Relaxed crystal structures

La2TeI2 (R-3m), relaxed in r2SCAN+D3:
{"group": "R-3m", "cell": {"a": 4.522, "c": 32.818}, "sites": [["La", "6c", 0, 0, 0.3874], ["Te", "3a", 0, 0, 0], ["I", "6c", 0, 0, 0.2176]]}

Ti2PTe2 (R-3m), relaxed in r2SCAN+D3:
{"group": "R-3m", "cell": {"a": 3.626, "c": 28.768}, "sites": [["Ti", "6c", 0, 0, 0.3793], ["P", "3a", 0, 0, 0], ["Te", "6c", 0, 0, 0.2247]]}

Ti2CBr2 (R-3m), relaxed in r2SCAN+D3:
{"group": "R-3m", "cell": {"a": 3.3, "c": 27.177}, "sites": [["Ti", "6c", 0, 0, 0.3723], ["C", "3a", 0, 0, 0], ["Br", "6c", 0, 0, 0.2276]]}

Nb2CCl2 (R-3m), relaxed in r2SCAN+D3:
{"group": "R-3m", "cell": {"a": 3.324, "c": 26.148}, "sites": [["Nb", "6c", 0, 0, 0.3739], ["C", "3a", 0, 0, 0], ["Cl", "6c", 0, 0, 0.2246]]}

Ti2PBr2 (R-3m), relaxed in r2SCAN+D3:
{"group": "R-3m", "cell": {"a": 3.599, "c": 27.452}, "sites": [["Ti", "6c", 0, 0, 0.3785], ["P", "3a", 0, 0, 0], ["Br", "6c", 0, 0, 0.2252]]}

La2SbI2 (R-3m), relaxed in r2SCAN+D3:
{"group": "R-3m", "cell": {"a": 4.548, "c": 32.896}, "sites": [["La", "6c", 0, 0, 0.388], ["Sb", "3a", 0, 0, 0], ["I", "6c", 0, 0, 0.2174]]}

Sr2BiI2 (R-3m), relaxed in r2SCAN+D3:
{"group": "R-3m", "cell": {"a": 4.567, "c": 35.146}, "sites": [["Sr", "6c", 0, 0, 0.3972], ["Bi", "3a", 0, 0, 0], ["I", "6c", 0, 0, 0.2155]]}

La2AuI2 (R-3m), relaxed in r2SCAN+D3:
{"group": "R-3m", "cell": {"a": 4.335, "c": 33.938}, "sites": [["La", "6c", 0, 0, 0.3863], ["Au", "3a", 0, 0, 0], ["I", "6c", 0, 0, 0.2168]]}

La2IrI2 (R-3m), relaxed in r2SCAN+D3:
{"group": "R-3m", "cell": {"a": 4.25, "c": 33.176}, "sites": [["La", "6c", 0, 0, 0.3815], ["Ir", "3a", 0, 0, 0], ["I", "6c", 0, 0, 0.2182]]}

La2RhI2 (R-3m), relaxed in r2SCAN+D3:
{"group": "R-3m", "cell": {"a": 4.238, "c": 33.338}, "sites": [["La", "6c", 0, 0, 0.3817], ["Rh", "3a", 0, 0, 0], ["I", "6c", 0, 0, 0.2181]]}

La2RhBr2 (R-3m), relaxed in r2SCAN+D3:
{"group": "R-3m", "cell": {"a": 4.162, "c": 30.958}, "sites": [["La", "6c", 0, 0, 0.3867], ["Rh", "3a", 0, 0, 0], ["Br", "6c", 0, 0, 0.2164]]}

La2GaI2 (R-3m), relaxed in r2SCAN+D3:
{"group": "R-3m", "cell": {"a": 4.329, "c": 34.215}, "sites": [["La", "6c", 0, 0, 0.3886], ["Ga", "3a", 0, 0, 0], ["I", "6c", 0, 0, 0.2166]]}

La2CuI2 (R-3m), relaxed in r2SCAN+D3:
{"group": "R-3m", "cell": {"a": 4.272, "c": 33.863}, "sites": [["La", "6c", 0, 0, 0.3852], ["Cu", "3a", 0, 0, 0], ["I", "6c", 0, 0, 0.2172]]}

Zr2SBr2 (R-3m), relaxed in r2SCAN+D3:
{"group": "R-3m", "cell": {"a": 3.776, "c": 27.98}, "sites": [["Zr", "6c", 0, 0, 0.3776], ["S", "3a", 0, 0, 0], ["Br", "6c", 0, 0, 0.2233]]}
